Relaxed crystal structures

Ba6Zn7F26 (C2/m), relaxed in r2SCAN+rVV10:
{"group": "C2/m", "cell": {"a": 19.178, "b": 5.888, "c": 12.221, "beta": 128.59}, "sites": [["Ba", "4i", 0.1415, 0, 0.4021], ["Ba", "4i", 0.158, 0, 0.9005], ["Ba", "4i", 0.3545, 0, 0.847], ["Zn", "2a", 0, 0, 0], ["Zn", "4h", 0, 0.2422, 0.5], ["Zn", "4i", 0.2782, 0, 0.2895], ["Zn", "4i", 0.4853, 0, 0.2221], ["F", "4i", 0.0937, 0, 0.5794], ["F", "4i", 0.129, 0, 0.1559], ["F", "4i", 0.3555, 0, 0.0795], ["F", "4i", 0.3857, 0, 0.6655], ["F", "4i", 0.4111, 0, 0.4228], ["F", "8j", 0.013, 0.2313, 0.6767], ["F", "8j", 0.0175, 0.2502, 0.9053], ["F", "8j", 0.2432, 0.2618, 0.6187], ["F", "8j", 0.2443, 0.2682, 0.8488]]}

Tl4Zn3F10 (I4/mmm), relaxed in r2SCAN+rVV10:
{"group": "I4/mmm", "cell": {"a": 4.088, "c": 30.187}, "sites": [["Tl", "4e", 0, 0, 0.2959], ["Tl", "4e", 0, 0, 0.4319], ["Zn", "2a", 0, 0, 0], ["Zn", "4e", 0, 0, 0.1361], ["F", "4c", 0, 0.5, 0], ["F", "4e", 0, 0, 0.068], ["F", "4e", 0, 0, 0.2019], ["F", "8g", 0, 0.5, 0.1364]]}

K4Zn3F10 (I4/mmm), relaxed in r2SCAN+rVV10:
{"group": "I4/mmm", "cell": {"a": 4.028, "c": 29.022}, "sites": [["K", "4e", 0, 0, 0.2975], ["K", "4e", 0, 0, 0.4313], ["Zn", "2a", 0, 0, 0], ["Zn", "4e", 0, 0, 0.1394], ["F", "4c", 0, 0.5, 0], ["F", "4e", 0, 0, 0.0694], ["F", "4e", 0, 0, 0.2084], ["F", "8g", 0, 0.5, 0.1379]]}

ZnSnF4 (Pnna), relaxed in r2SCAN+rVV10:
{"group": "Pnna", "cell": {"a": 5.515, "b": 12.031, "c": 4.893}, "sites": [["Sn", "4c", 0.25, 0, 0.2638], ["Zn", "4d", 0.6457, 0.25, 0.25], ["F", "8e", 0.3914, 0.312, 0.0002], ["F", "8e", 0.5954, 0.0933, 0.0658]]}

Na3ZnF6 (P21/c), relaxed in r2SCAN+rVV10:
{"group": "P2_1/c", "cell": {"a": 5.352, "b": 5.743, "c": 9.431, "beta": 124.25}, "sites": [["Na", "2a", 0, 0, 0], ["Na", "4e", 0.2242, 0.0699, 0.7486], ["Zn", "2d", 0.5, 0, 0.5], ["F", "4e", 0.1647, 0.1734, 0.4486], ["F", "4e", 0.2447, 0.7135, 0.4215], ["F", "4e", 0.3974, 0.0579, 0.2712]]}
